Relaxed structures from a DFT study of Cd on C's site in SiC (P63mc)

They can include metastable forms and reference structures, such as a clean host or a free molecule. Learned potentials proposed many of the starting structures, and made any amorphous part.

A periodic cell (C47CdSi48, charge -2), relaxed in r2SCAN:
96
Lattice="0 0 10.0772 9.2335 5.3309 0 0 10.6619 0" pbc="T T T"
Si 1.541 2.657 0.004
Si 4.615 2.664 0.013
Si -0.001 5.33 0.011
Si 3.077 5.33 0.013
Si 6.16 5.338 -0.001
Si 1.533 7.995 0.001
Si 4.615 7.997 0.011
Si 7.69 7.992 0.001
Si 3.072 10.668 0.004
Si 6.154 10.663 0.013
Si 7.704 13.329 0
Cd 0.003 0.003 1.91
C 4.604 2.658 1.893
C 1.59 2.756 1.886
C 0 5.343 1.893
C 3.078 5.325 1.885
C 6.042 5.338 1.882
C 1.601 7.888 1.883
C 4.626 7.991 1.893
C 7.627 8.104 1.883
C 3.185 10.659 1.886
C 6.153 10.667 1.885
C 7.646 13.232 1.882
Si 3.061 1.767 2.518
Si 4.568 4.431 2.513
Si 1.553 4.482 2.512
Si 0.002 7.121 2.518
Si 3.113 7.065 2.511
Si 6.165 7.104 2.518
Si 4.661 9.765 2.512
Si 7.675 9.826 2.512
Si 6.125 12.406 2.511
Si 7.415 4.286 2.615
Si 9.219 7.423 2.62
Si 1.804 9.608 2.618
C 3.065 1.77 4.421
C 4.596 4.434 4.409
C 1.542 4.466 4.41
C 0 7.122 4.42
C 3.097 7.093 4.41
C 6.168 7.101 4.42
C 4.639 9.765 4.41
C 7.691 9.798 4.411
C 6.138 12.425 4.408
C 7.627 4.404 4.489
C 9.232 7.189 4.497
C 1.609 9.731 4.496
Si 0.002 0.001 4.943
Si 4.61 2.661 5.035
Si 0.001 5.342 5.036
Si 3.079 5.331 5.046
Si 4.627 7.991 5.036
Si 6.157 10.663 5.046
Si 1.539 2.699 5.06
Si 6.126 5.315 5.058
Si 1.57 7.978 5.06
Si 7.694 8.032 5.061
Si 3.107 10.645 5.059
Si 7.666 13.31 5.057
C 1.552 2.691 6.926
C 4.617 2.666 6.928
C 0 5.331 6.928
C 3.078 5.33 6.934
C 6.126 5.331 6.923
C 9.232 5.33 6.882
C 1.555 7.969 6.924
C 4.617 7.997 6.928
C 7.68 8.024 6.925
C 3.106 10.661 6.926
C 6.155 10.663 6.934
C 7.68 13.302 6.923
Si 1.565 0.904 7.503
Si 7.668 6.237 7.499
Si 0.001 8.853 7.498
Si 0.001 3.553 7.558
Si 3.085 3.557 7.574
Si 6.157 3.555 7.557
Si 1.538 6.211 7.572
Si 4.61 6.225 7.571
Si 3.077 8.886 7.557
Si 6.148 8.889 7.572
Si 7.697 11.542 7.571
Si 4.623 11.555 7.573
C 7.643 6.252 9.349
C 0.003 8.824 9.348
C 1.588 0.917 9.355
C 0.001 3.552 9.456
C 3.086 3.559 9.458
C 6.159 3.556 9.455
C 1.54 6.209 9.456
C 4.607 6.224 9.456
C 3.077 8.886 9.454
C 6.147 8.891 9.456
C 7.694 11.54 9.456
C 4.625 11.555 9.457
Si 9.229 15.989 9.788

A periodic cell (C47CdSi48), relaxed in r2SCAN:
96
Lattice="0 0 10.0772 9.2335 5.3309 0 0 10.6619 0" pbc="T T T"
Si 4.614 2.675 0.009
Si 3.071 5.347 0.004
Si 1.539 8.022 0.005
Si 4.618 8.004 0.007
Si 3.078 10.673 0.002
Si 6.153 10.667 0.005
Si 9.23 10.673 0.006
Si 7.686 13.331 0.002
Cd 9.213 15.865 1.845
C 1.615 2.756 1.867
C 0.005 5.337 1.893
C 3.068 5.348 1.881
C 6.051 5.335 1.88
C 1.558 7.979 1.902
C 4.627 7.991 1.894
C 7.691 8.012 1.873
C 6.154 10.625 1.882
C 3.165 10.666 1.9
C 7.636 13.193 1.881
C 4.615 13.321 1.892
Si 4.568 4.439 2.517
Si 1.558 4.497 2.514
Si 3.102 7.09 2.525
Si 6.158 7.089 2.523
Si 4.663 9.754 2.521
Si 7.695 9.799 2.514
Si 3.093 12.438 2.527
Si 6.124 12.376 2.521
Si 9.225 12.444 2.536
Si 0.081 2.056 2.554
Si 7.366 14.881 2.634
Si 1.838 9.66 2.739
C 0.012 1.797 4.409
C 4.598 4.431 4.408
C 1.541 4.452 4.407
C 0.004 7.118 4.432
C 3.091 7.094 4.419
C 6.163 7.094 4.415
C 4.639 9.761 4.416
C 7.702 9.78 4.403
C 3.08 12.426 4.423
C 6.147 12.417 4.415
C 7.637 15.064 4.491
C 1.62 9.733 4.56
Si 1.555 2.679 5.039
Si 0.005 5.335 5.041
Si 3.077 5.326 5.047
Si 4.626 7.989 5.044
Si 7.693 8.01 5.026
Si 0.004 10.638 4.99
Si 6.165 10.654 5.047
Si 4.62 13.321 5.042
Si 6.121 5.314 5.058
Si 1.566 7.962 5.091
Si 3.131 10.657 5.092
Si 7.674 13.301 5.071
C 1.546 2.687 6.908
C 4.619 2.67 6.93
C 0.001 5.334 6.928
C 3.072 5.337 6.933
C 6.118 5.332 6.917
C 9.226 5.342 6.906
C 4.616 8.001 6.93
C 7.691 8.024 6.892
C 3.112 10.669 6.947
C 6.159 10.667 6.933
C 7.686 13.312 6.94
C 1.548 7.979 6.953
Si 1.572 0.913 7.503
Si 0.001 3.559 7.544
Si 7.644 6.252 7.475
Si 9.231 14.198 7.524
Si 3.086 3.564 7.559
Si 6.155 3.56 7.561
Si 1.535 6.215 7.579
Si 4.604 6.229 7.567
Si 3.082 8.891 7.568
Si 6.154 8.893 7.556
Si 7.698 11.544 7.571
Si 4.631 11.563 7.579
C 7.596 6.29 9.321
C 1.582 0.934 9.368
C 0.002 3.564 9.444
C 3.087 3.576 9.447
C 6.149 8.902 9.448
C 9.229 14.218 9.412
C 6.154 3.565 9.457
C 1.531 6.235 9.468
C 4.598 6.235 9.454
C 3.08 8.898 9.462
C 4.622 11.565 9.466
C 7.693 11.55 9.455
Si 9.174 5.435 9.698
Si 1.552 2.687 10.055
Si 6.139 5.343 10.069
Si 7.686 8.013 10.051

A periodic cell (C47CdSi48, atomic moments summing to 1.1 μB), relaxed in r2SCAN:
96
Lattice="0 0 10.0772 9.2335 5.3309 0 0 10.6619 0" pbc="T T T"
Si 4.616 2.665 0.008
Si 0.002 5.336 0.007
Si 3.078 5.335 0.005
Si 6.144 5.33 0
Si 4.621 7.995 0.007
Si 6.158 10.659 0.005
Si 7.689 13.317 0.001
C 4.608 2.661 1.891
C 1.601 2.758 1.879
C 0 5.339 1.893
C 3.066 5.339 1.881
C 6.032 5.34 1.88
Cd 9.167 5.301 1.892
C 1.573 7.939 1.884
C 4.623 7.993 1.893
C 7.66 8.057 1.881
C 6.151 10.646 1.882
C 3.179 10.667 1.881
C 7.639 13.209 1.88
Si 3.08 1.78 2.522
Si 4.56 4.437 2.518
Si 1.554 4.495 2.514
Si 3.107 7.076 2.517
Si 6.155 7.099 2.524
Si 4.667 9.759 2.516
Si 7.681 9.815 2.516
Si 6.12 12.39 2.518
Si 9.224 12.442 2.526
Si 0.034 2.113 2.616
Si 1.838 9.634 2.621
Si 7.348 14.899 2.633
C 3.071 1.774 4.418
C 4.595 4.438 4.412
C 1.538 4.459 4.409
C 3.087 7.101 4.411
C 6.162 7.1 4.42
C 4.63 9.765 4.411
C 7.692 9.786 4.41
C 6.14 12.424 4.412
C 9.229 12.449 4.422
C 0.004 1.829 4.468
C 7.634 4.407 4.493
C 1.584 9.752 4.47
Si 4.614 2.665 5.04
Si 3.074 5.333 5.047
Si 9.224 5.328 4.995
Si 4.623 7.992 5.04
Si 6.156 10.66 5.047
Si 9.232 10.668 5.04
Si 1.553 2.693 5.056
Si 6.121 5.321 5.064
Si 1.553 7.976 5.055
Si 7.685 8.02 5.054
Si 3.108 10.662 5.057
Si 7.669 13.302 5.065
C 0.001 0 6.912
C 1.551 2.688 6.923
C 4.619 2.668 6.928
C 0 5.331 6.927
C 3.076 5.334 6.932
C 6.13 5.332 6.933
C 1.552 7.981 6.925
C 4.617 7.997 6.928
C 7.687 8.015 6.924
C 3.103 10.662 6.924
C 6.157 10.66 6.932
C 7.683 13.305 6.934
Si 1.577 0.911 7.502
Si 7.663 6.238 7.506
Si 0 8.848 7.508
Si 0.003 3.557 7.557
Si 3.089 3.562 7.566
Si 6.156 3.553 7.563
Si 1.539 6.212 7.566
Si 4.607 6.226 7.569
Si 3.083 8.886 7.558
Si 6.15 8.889 7.566
Si 7.696 11.538 7.57
Si 4.63 11.557 7.566
C 1.595 0.92 9.376
C 7.658 6.246 9.387
C 0.005 8.84 9.388
C 0.006 3.558 9.453
C 3.09 3.563 9.453
C 6.159 3.555 9.459
C 1.541 6.217 9.454
C 4.61 6.226 9.454
C 3.083 8.889 9.454
C 6.154 8.887 9.454
C 7.696 11.54 9.455
C 4.631 11.555 9.453
Si 0.016 0.01 9.698
Si 1.551 2.68 10.07
Si 1.548 7.993 10.071
Si 7.697 8.007 10.07
Si 3.096 10.665 10.07

A periodic cell (C47CdSi48, charge +2), relaxed in r2SCAN:
96
Lattice="0 0 10.0772 9.2335 5.3309 0 0 10.6619 0" pbc="T T T"
Si 1.558 2.699 -0.001
Si 4.617 2.666 0.019
Si 0.003 5.342 0.017
Si 3.079 5.345 0.015
Si 6.132 5.314 0.026
Si 1.562 8.004 0.005
Si 4.628 7.994 0.016
Si 7.714 8.017 0.007
Si 6.162 10.654 0.015
Si 7.671 13.313 0.027
Cd 9.057 5.283 1.455
C 1.604 2.748 1.89
C 4.614 2.664 1.901
C 6.041 5.332 1.907
C 3.051 5.362 1.893
C 1.524 8.018 1.9
C 4.62 7.993 1.901
C 7.707 7.981 1.899
C 6.145 10.618 1.893
C 3.14 10.677 1.892
C 9.231 10.667 1.901
C 7.629 13.203 1.906
Si 3.098 1.794 2.534
Si 4.556 4.444 2.536
Si 1.547 4.5 2.528
Si 3.094 7.107 2.533
Si 6.147 7.088 2.543
Si 4.652 9.75 2.528
Si 7.695 9.79 2.534
Si 6.118 12.377 2.536
Si 9.207 12.436 2.542
Si 0.094 2.022 2.617
Si 1.752 9.729 2.618
Si 7.398 14.907 2.651
C 3.079 1.781 4.424
C 4.597 4.44 4.427
C 1.537 4.458 4.417
C 3.079 7.111 4.421
C 6.156 7.1 4.434
C 4.623 9.765 4.416
C 7.695 9.777 4.423
C 6.141 12.422 4.426
C 9.225 12.442 4.433
C 0.011 1.794 4.463
C 1.549 9.778 4.461
C 7.65 15.076 4.512
Si 1.567 2.697 5.049
Si 9.217 5.326 5.025
Si 1.541 7.974 5.046
Si 7.678 8.013 5.048
Si 3.114 10.674 5.046
Si 4.62 2.668 5.053
Si -0.001 5.332 5.052
Si 3.073 5.337 5.054
Si 6.117 5.326 5.068
Si 4.617 7.997 5.051
Si 6.154 10.655 5.054
Si 7.67 13.293 5.07
C 1.559 2.707 6.916
C 4.623 2.67 6.94
C 0.003 5.331 6.939
C 3.079 5.341 6.939
C 6.124 5.329 6.945
C 1.557 7.983 6.926
C 4.618 8 6.938
C 7.692 8.018 6.929
C 3.12 10.659 6.914
C 6.162 10.657 6.939
C 7.676 13.298 6.945
C 0.009 0.004 7.043
Si 1.674 0.968 7.487
Si 7.596 6.275 7.51
Si 9.232 14.098 7.509
Si 0.009 3.565 7.566
Si 3.102 3.578 7.574
Si 1.544 6.207 7.575
Si 4.599 6.233 7.581
Si 3.091 8.887 7.565
Si 6.147 8.895 7.575
Si 7.695 11.525 7.582
Si 4.647 11.559 7.573
Si 6.152 14.213 7.58
Si 0.052 10.687 9.109
C 1.616 0.934 9.378
C 7.686 6.23 9.444
C 0.005 8.868 9.437
C 0.013 3.56 9.459
C 3.093 3.572 9.462
C 1.54 6.233 9.467
C 4.618 6.227 9.465
C 3.089 8.893 9.459
C 6.167 8.879 9.465
C 7.699 11.544 9.466
C 4.635 11.554 9.463
C 6.16 14.216 9.47
Si 3.11 10.662 10.075

A periodic cell (C47CdSi48, charge +2, atomic moments summing to 1.1 μB), relaxed in r2SCAN:
96
Lattice="0 0 10.0772 9.2335 5.3309 0 0 10.6619 0" pbc="T T T"
Si 1.54 2.689 0.01
Si 0.002 5.338 0.017
Si 3.079 5.331 0.014
Si 6.135 5.314 0.013
Si 1.562 7.982 0.009
Si 4.623 7.993 0.017
Si 7.698 8.023 0.014
Si 3.102 10.65 0.008
Si 6.157 10.66 0.014
Si 4.611 13.322 0.016
Si 7.674 13.315 0.009
Cd 9.186 5.351 1.47
C 1.575 2.724 1.901
C 4.609 2.663 1.9
C 3.072 5.335 1.891
C 6.082 5.336 1.903
C 1.568 7.934 1.898
C 4.619 7.994 1.901
C 7.651 8.06 1.903
C 3.142 10.665 1.898
C 6.151 10.659 1.891
C 9.231 10.668 1.901
C 7.662 13.264 1.901
Si 3.081 1.78 2.539
Si 4.566 4.432 2.531
Si 1.55 4.488 2.529
Si 3.106 7.076 2.53
Si 6.144 7.113 2.541
Si 4.657 9.762 2.529
Si 7.676 9.82 2.531
Si 6.12 12.404 2.529
Si 9.231 12.43 2.539
Si 7.434 4.292 2.642
Si 9.229 7.402 2.636
Si 1.763 9.64 2.605
C 3.075 1.777 4.429
C 4.604 4.438 4.422
C 1.539 4.456 4.42
C 3.087 7.103 4.42
C 6.157 7.105 4.432
C 4.627 9.768 4.419
C 7.693 9.785 4.422
C 6.144 12.431 4.42
C 9.231 12.441 4.429
C -0.001 1.807 4.484
C 7.666 4.426 4.485
C 1.557 9.762 4.466
Si 0 0.001 5.019
Si 1.551 7.968 5.048
Si 3.11 10.665 5.046
Si 1.56 2.696 5.054
Si 4.616 2.666 5.051
Si 0 5.332 5.052
Si 3.077 5.333 5.053
Si 6.12 5.335 5.06
Si 4.617 7.997 5.051
Si 7.674 8.023 5.059
Si 6.156 10.661 5.053
Si 7.679 13.293 5.057
C 1.552 2.698 6.926
C 4.619 2.666 6.938
C 0.001 5.328 6.939
C 3.08 5.33 6.938
C 6.126 5.327 6.935
C 1.561 7.971 6.924
C 4.616 7.997 6.939
C 7.683 8.024 6.935
C 3.111 10.655 6.921
C 6.157 10.661 6.938
C 7.674 13.299 6.929
C 0.002 10.66 7.04
Si 7.592 6.279 7.506
Si 0.002 8.752 7.5
Si 1.658 11.618 7.498
Si 0.003 3.563 7.572
Si 3.097 3.568 7.576
Si 1.546 6.197 7.574
Si 4.597 6.228 7.578
Si 3.087 8.881 7.568
Si 6.139 8.899 7.577
Si 7.692 11.526 7.577
Si 4.64 11.556 7.573
Si 6.149 14.21 7.571
Si 0.02 10.654 9.106
C 7.676 6.231 9.436
C 0.005 8.84 9.412
C 1.585 11.573 9.409
C 0.003 3.557 9.464
C 3.083 3.557 9.465
C 1.542 6.216 9.462
C 4.618 6.221 9.466
C 3.082 8.884 9.461
C 6.156 8.884 9.465
C 7.696 11.546 9.466
C 4.624 11.55 9.462
C 6.155 14.213 9.463

A periodic cell (C47CdSi48, charge +4), relaxed in r2SCAN:
96
Lattice="0 0 10.0772 9.2335 5.3309 0 0 10.6619 0" pbc="T T T"
Si 4.608 2.661 0.01
Si -0.001 5.341 0.01
Si 3.077 5.333 0.003
Si 4.625 7.992 0.01
Si 6.156 10.661 0.002
Cd 0.004 0.006 1.329
C 1.552 2.675 1.897
C 4.612 2.663 1.897
C -0.001 5.334 1.898
C 3.072 5.337 1.886
C 6.141 5.341 1.894
C 1.534 7.977 1.894
C 4.618 7.995 1.898
C 7.675 8.002 1.893
C 3.092 10.669 1.897
C 6.155 10.654 1.886
C 7.694 13.31 1.894
Si 4.58 4.429 2.538
Si 1.545 4.484 2.536
Si 3.107 7.083 2.538
Si 4.656 9.758 2.536
Si 7.688 9.811 2.538
Si 6.124 12.414 2.538
Si 3.088 1.783 2.553
Si 6.139 7.115 2.551
Si 9.231 12.422 2.552
Si 7.426 4.288 2.681
Si 9.23 7.417 2.682
Si 1.805 9.617 2.681
C 3.079 1.778 4.434
C 1.538 4.449 4.419
C 4.609 4.439 4.42
C 3.082 7.104 4.42
C 6.152 7.109 4.433
C 4.621 9.77 4.419
C 7.693 9.78 4.42
C 6.148 12.434 4.42
C 9.232 12.435 4.433
C 7.68 4.434 4.487
C 9.232 7.121 4.49
C 1.549 9.766 4.489
Si 0 0 5.061
Si 1.572 2.694 5.063
Si 4.62 2.668 5.058
Si 0 5.325 5.057
Si 3.076 5.331 5.054
Si 6.112 5.347 5.063
Si 1.546 7.952 5.063
Si 4.612 7.999 5.057
Si 7.66 8.025 5.063
Si 3.119 10.676 5.063
Si 6.155 10.661 5.054
Si 7.686 13.282 5.063
C 1.549 2.703 6.932
C 4.617 2.666 6.94
C 0 5.33 6.939
C 3.078 5.33 6.937
C 6.119 5.322 6.931
C 1.565 7.969 6.932
C 4.616 7.997 6.939
C 7.683 8.032 6.932
C 3.116 10.652 6.931
C 6.155 10.662 6.937
C 7.668 13.3 6.931
C 0 -0.001 7.039
Si 1.671 0.964 7.492
Si 7.566 6.294 7.493
Si 0 8.735 7.492
Si 6.144 3.547 7.571
Si 0.001 3.568 7.572
Si 3.099 3.572 7.577
Si 1.544 6.193 7.576
Si 4.591 6.229 7.576
Si 3.091 8.878 7.572
Si 6.135 8.903 7.576
Si 7.691 11.524 7.577
Si 4.643 11.559 7.577
Si 0.001 0 9.013
C 1.563 0.903 9.429
C 7.674 6.232 9.425
C 0 8.861 9.427
C 0.001 3.561 9.462
C 3.078 3.556 9.468
C 6.15 3.551 9.461
C 1.539 6.221 9.466
C 4.618 6.22 9.467
C 3.084 8.882 9.462
C 6.157 8.885 9.466
C 4.618 11.55 9.468
C 7.695 11.552 9.467
Si 1.533 2.692 10.072
Si 6.136 5.313 10.069
Si 1.563 7.989 10.069
Si 7.7 8.022 10.069
Si 3.098 10.644 10.072
Si 7.668 13.32 10.07

A periodic cell (C47CdSi48, charge -1, atomic moments summing to 0.6 μB), relaxed in r2SCAN:
96
Lattice="0 0 10.0772 9.2335 5.3309 0 0 10.6619 0" pbc="T T T"
Si 4.616 2.667 0.01
Si 3.075 5.336 0.007
Si 4.618 7.997 0.008
Si 6.155 10.661 0.008
Si 9.232 10.666 0.009
C 1.598 2.752 1.88
C 0.001 5.338 1.893
C 3.069 5.34 1.883
C 6.046 5.338 1.88
C 1.571 7.948 1.89
C 4.625 7.991 1.893
C 7.667 8.048 1.882
C 6.152 10.645 1.883
C 3.17 10.664 1.888
C 7.643 13.215 1.881
C 4.609 13.322 1.892
Cd 9.19 15.956 1.882
Si 4.568 4.438 2.514
Si 1.554 4.489 2.512
Si 3.103 7.082 2.514
Si 6.161 7.096 2.523
Si 4.659 9.76 2.514
Si 7.684 9.807 2.512
Si 3.077 12.436 2.522
Si 6.126 12.393 2.514
Si 9.228 12.447 2.525
Si 0.041 2.077 2.624
Si 7.384 14.911 2.636
Si 1.807 9.654 2.663
C 4.594 4.434 4.408
C 1.541 4.46 4.408
C 0 7.12 4.423
C 3.093 7.096 4.41
C 6.166 7.098 4.42
C 4.636 9.763 4.41
C 7.694 9.789 4.407
C 3.071 12.431 4.421
C 6.14 12.421 4.409
C 0.005 1.838 4.479
C 1.608 9.736 4.512
C 7.627 15.062 4.499
Si 0.002 5.339 5.039
Si 3.077 5.331 5.046
Si 4.625 7.991 5.039
Si 6.158 10.658 5.046
Si 4.614 13.323 5.039
Si 9.232 15.984 4.971
Si 1.55 2.694 5.06
Si 6.121 5.314 5.061
Si 1.566 7.972 5.068
Si 7.691 8.025 5.053
Si 3.115 10.653 5.07
Si 7.666 13.303 5.065
C 1.552 2.692 6.922
C 4.618 2.666 6.929
C 0.001 5.332 6.928
C 3.076 5.333 6.933
C 6.122 5.33 6.922
C 9.231 5.333 6.893
C 1.555 7.973 6.928
C 4.617 7.997 6.928
C 7.684 8.025 6.914
C 3.109 10.662 6.929
C 6.156 10.662 6.933
C 7.68 13.302 6.928
Si 1.571 0.908 7.499
Si 7.659 6.241 7.489
Si 0 8.852 7.502
Si 0.002 3.556 7.554
Si 3.087 3.56 7.569
Si 6.157 3.555 7.559
Si 1.538 6.214 7.573
Si 4.608 6.226 7.57
Si 3.08 8.886 7.559
Si 6.151 8.888 7.568
Si 7.696 11.54 7.572
Si 4.627 11.557 7.573
C 7.631 6.263 9.336
C 1.592 0.923 9.352
C 0.001 8.838 9.358
C 0.003 3.557 9.452
C 3.087 3.565 9.455
C 6.158 3.558 9.457
C 1.538 6.219 9.461
C 4.605 6.226 9.455
C 3.08 8.889 9.456
C 6.151 8.892 9.455
C 7.694 11.541 9.456
C 4.626 11.557 9.46
Si 9.217 5.355 9.743
Si 1.547 2.667 10.067
Si 6.155 5.339 10.071
Si 1.534 8.007 10.073
Si 7.694 7.995 10.065
Si 3.076 10.67 10.073
Si 7.699 13.328 10.074

A periodic cell (C47CdSi48, charge +1, atomic moments summing to 0.5 μB), relaxed in r2SCAN:
96
Lattice="0 0 10.0772 9.2335 5.3309 0 0 10.6619 0" pbc="T T T"
Si 0.003 5.334 0.008
Si 3.081 5.339 0.003
Si 4.625 7.99 0.005
Si 6.157 10.648 0.003
Si 4.62 13.324 0.009
Cd 9.037 5.427 1.828
C 1.631 2.781 1.881
C 0.002 5.337 1.896
C 6.059 5.334 1.885
C 3.07 5.372 1.882
C 1.531 8.004 1.883
C 4.624 7.994 1.894
C 7.698 8 1.89
C 6.134 10.621 1.883
C 3.127 10.675 1.882
C 7.632 13.186 1.879
C 4.615 13.323 1.894
Si 3.091 1.796 2.532
Si 4.565 4.445 2.525
Si 1.565 4.515 2.523
Si 3.101 7.107 2.523
Si 6.154 7.093 2.541
Si 4.646 9.752 2.522
Si 7.688 9.799 2.527
Si 6.116 12.372 2.523
Si 9.213 12.436 2.531
Si 1.767 9.692 2.614
Si 7.353 14.847 2.649
Si 0.108 2.17 2.685
C 3.073 1.78 4.423
C 4.597 4.441 4.416
C 1.541 4.463 4.416
C 3.082 7.111 4.411
C 6.163 7.101 4.43
C 1.558 9.769 4.446
C 4.62 9.766 4.411
C 7.691 9.783 4.417
C 6.139 12.421 4.415
C 9.226 12.445 4.422
C 0.013 1.839 4.501
C 7.638 15.065 4.494
Si 4.617 2.666 5.046
Si -0.001 5.336 5.048
Si 9.215 5.334 5.012
Si 1.543 7.976 5.046
Si 4.62 7.995 5.047
Si 1.567 2.704 5.08
Si 3.077 5.339 5.051
Si 6.121 5.322 5.069
Si 7.681 8.024 5.071
Si 3.103 10.671 5.052
Si 6.151 10.657 5.051
Si 7.668 13.293 5.071
C 1.558 2.691 6.939
C 0.002 5.329 6.933
C 3.08 5.335 6.934
C 6.134 5.328 6.938
C 1.553 7.983 6.914
C 4.619 7.996 6.931
C 7.689 8.013 6.938
C 0.001 10.659 6.923
C 3.099 10.658 6.918
C 6.156 10.654 6.934
C 4.621 13.327 6.933
C 7.68 13.298 6.934
Si 7.662 6.235 7.509
Si 1.583 11.574 7.5
Si 9.232 14.163 7.496
Si 0.007 3.558 7.564
Si 3.097 3.565 7.573
Si 1.542 6.212 7.564
Si 4.609 6.226 7.571
Si 3.084 8.883 7.553
Si 6.15 8.885 7.572
Si 7.694 11.531 7.571
Si 4.63 11.553 7.565
Si 6.156 14.211 7.565
C 7.67 6.232 9.404
C 0.005 8.815 9.372
C 1.599 11.578 9.38
C 0.012 3.555 9.459
C 3.096 3.564 9.459
C 1.543 6.217 9.457
C 4.617 6.222 9.456
C 3.086 8.884 9.452
C 6.162 8.876 9.461
C 4.63 11.549 9.456
C 7.695 11.531 9.457
C 6.161 14.21 9.46
Si 0.036 10.632 9.625
Si 1.557 2.683 10.069
Si 6.145 5.319 10.076
Si 1.548 7.993 10.06
Si 7.711 8 10.068
Si 3.097 10.66 10.061
Si 7.686 13.305 10.074

A periodic cell (C47CdSi48, charge +1, atomic moments summing to 1.6 μB), relaxed in r2SCAN:
96
Lattice="0 0 10.0772 9.2335 5.3309 0 0 10.6619 0" pbc="T T T"
Si 4.612 2.664 0.007
Si -0.001 5.336 0.007
Si 3.077 5.332 0.001
Si 4.62 7.995 0.007
Si 6.155 10.662 0.001
Cd 9.231 5.335 1.826
C 1.578 2.731 1.888
C 4.607 2.662 1.895
C 3.074 5.333 1.881
C 6.076 5.337 1.886
C 1.574 7.924 1.886
C 4.623 7.993 1.895
C 7.647 8.064 1.886
C 3.155 10.665 1.888
C 6.154 10.66 1.881
C 9.232 10.671 1.895
C 7.658 13.259 1.886
Si 3.076 1.777 2.537
Si 4.563 4.433 2.523
Si 1.554 4.492 2.522
Si 3.111 7.068 2.522
Si 6.151 7.11 2.536
Si 4.667 9.763 2.522
Si 7.676 9.823 2.522
Si 6.119 12.4 2.522
Si 9.231 12.437 2.535
Si 7.381 4.265 2.649
Si 9.228 7.465 2.65
Si 1.848 9.591 2.651
C 3.07 1.773 4.427
C 4.601 4.437 4.414
C 1.539 4.457 4.414
C 3.088 7.099 4.414
C 6.16 7.105 4.426
C 4.629 9.768 4.414
C 7.692 9.789 4.414
C 6.142 12.431 4.414
C 9.232 12.447 4.426
C 7.647 4.417 4.479
C 9.232 7.16 4.482
C 1.583 9.747 4.483
Si -0.001 0 5.009
Si 4.612 2.664 5.048
Si 0 5.336 5.047
Si 4.619 7.995 5.047
Si 1.555 2.695 5.065
Si 3.076 5.332 5.051
Si 6.12 5.332 5.064
Si 1.555 7.967 5.066
Si 7.677 8.027 5.066
Si 3.111 10.662 5.066
Si 6.155 10.662 5.051
Si 7.677 13.298 5.064
C 1.548 2.688 6.93
C 4.617 2.667 6.933
C -0.001 5.331 6.932
C 3.077 5.331 6.935
C 6.13 5.33 6.928
C 9.232 5.332 6.922
C 1.553 7.977 6.93
C 4.616 7.997 6.932
C 7.683 8.019 6.929
C 3.102 10.66 6.931
C 6.155 10.663 6.934
C 7.68 13.308 6.928
Si 1.581 0.913 7.502
Si 7.653 6.245 7.502
Si 0 8.838 7.501
Si 0 3.559 7.561
Si 3.088 3.561 7.57
Si 6.152 3.553 7.561
Si 1.539 6.208 7.569
Si 4.606 6.226 7.569
Si 3.082 8.883 7.562
Si 6.146 8.892 7.569
Si 7.694 11.54 7.569
Si 4.628 11.557 7.569
C 1.589 0.918 9.383
C 7.645 6.249 9.382
C 0 8.83 9.381
C 0 3.558 9.457
C 3.084 3.559 9.459
C 6.154 3.554 9.457
C 1.54 6.214 9.457
C 4.61 6.224 9.458
C 3.08 8.885 9.458
C 6.15 8.89 9.457
C 7.694 11.545 9.458
C 4.623 11.554 9.458
Si 9.232 5.332 9.621
Si 1.54 2.679 10.07
Si 6.141 5.327 10.068
Si 1.548 7.988 10.068
Si 7.691 8.011 10.068
Si 3.09 10.658 10.07
Si 7.684 13.319 10.068

A periodic cell (C47CdSi48, charge +3, atomic moments summing to 0.5 μB), relaxed in r2SCAN:
96
Lattice="0 0 10.0772 9.2335 5.3309 0 0 10.6619 0" pbc="T T T"
Si 4.61 2.662 0.014
Si 0.001 5.341 0.013
Si 3.076 5.338 0.008
Si 6.134 5.314 0.006
Si 1.562 7.997 -0.001
Si 4.626 7.992 0.013
Si 7.707 8.018 -0.001
Si 6.158 10.656 0.008
Si 7.669 13.315 0.006
Cd 9.144 5.302 1.388
C 1.579 2.711 1.894
C 4.614 2.664 1.899
C 3.062 5.35 1.889
C 6.09 5.335 1.898
C 1.528 7.997 1.897
C 4.619 7.993 1.899
C 7.689 7.99 1.895
C 6.151 10.635 1.889
C 3.119 10.674 1.894
C 9.232 10.666 1.899
C 7.661 13.257 1.899
Si 3.093 1.789 2.543
Si 4.567 4.436 2.535
Si 1.546 4.49 2.531
Si 3.1 7.096 2.535
Si 6.143 7.102 2.546
Si 4.653 9.755 2.531
Si 7.693 9.798 2.535
Si 6.121 12.394 2.535
Si 9.22 12.429 2.546
Si 0.042 2.056 2.656
Si 1.783 9.671 2.654
Si 7.403 14.926 2.669
C 3.079 1.779 4.429
C 4.603 4.439 4.421
C 1.538 4.454 4.417
C 3.081 7.108 4.42
C 6.155 7.103 4.432
C 4.624 9.766 4.417
C 7.695 9.777 4.421
C 6.145 12.428 4.421
C 9.228 12.44 4.432
C 0.006 1.79 4.482
C 1.549 9.773 4.479
C 7.669 15.088 4.5
Si 1.57 2.697 5.055
Si 4.62 2.667 5.053
Si 0 5.329 5.053
Si 3.075 5.335 5.052
Si 6.114 5.336 5.064
Si 9.226 5.329 5.051
Si 1.544 7.963 5.054
Si 4.616 7.996 5.053
Si 7.67 8.018 5.056
Si 3.118 10.674 5.053
Si 6.156 10.657 5.053
Si 7.678 13.287 5.065
C 1.554 2.707 6.924
C 4.619 2.666 6.939
C 0.002 5.331 6.938
C 3.078 5.335 6.936
C 6.119 5.323 6.938
C 1.563 7.975 6.929
C 4.617 7.997 6.938
C 7.688 8.027 6.931
C 3.12 10.653 6.922
C 6.158 10.659 6.936
C 7.669 13.298 6.937
C 0.005 0.002 7.046
Si 1.675 0.967 7.489
Si 7.578 6.285 7.5
Si 9.232 14.078 7.499
Si 0.005 3.567 7.57
Si 3.101 3.575 7.576
Si 1.544 6.199 7.576
Si 4.593 6.23 7.579
Si 3.092 8.881 7.57
Si 6.141 8.898 7.576
Si 7.692 11.523 7.579
Si 4.645 11.559 7.575
Si 6.146 14.209 7.575
Si 0.023 10.672 9.054
C 1.586 0.916 9.406
C 7.678 6.23 9.434
C 0.001 8.861 9.431
C 0.007 3.561 9.462
C 3.084 3.563 9.465
C 1.539 6.227 9.466
C 4.617 6.222 9.466
C 3.087 8.886 9.462
C 6.162 8.881 9.466
C 7.696 11.547 9.466
C 4.625 11.55 9.466
C 6.153 14.213 9.465
Si 1.544 2.693 10.075
Si 3.101 10.652 10.074
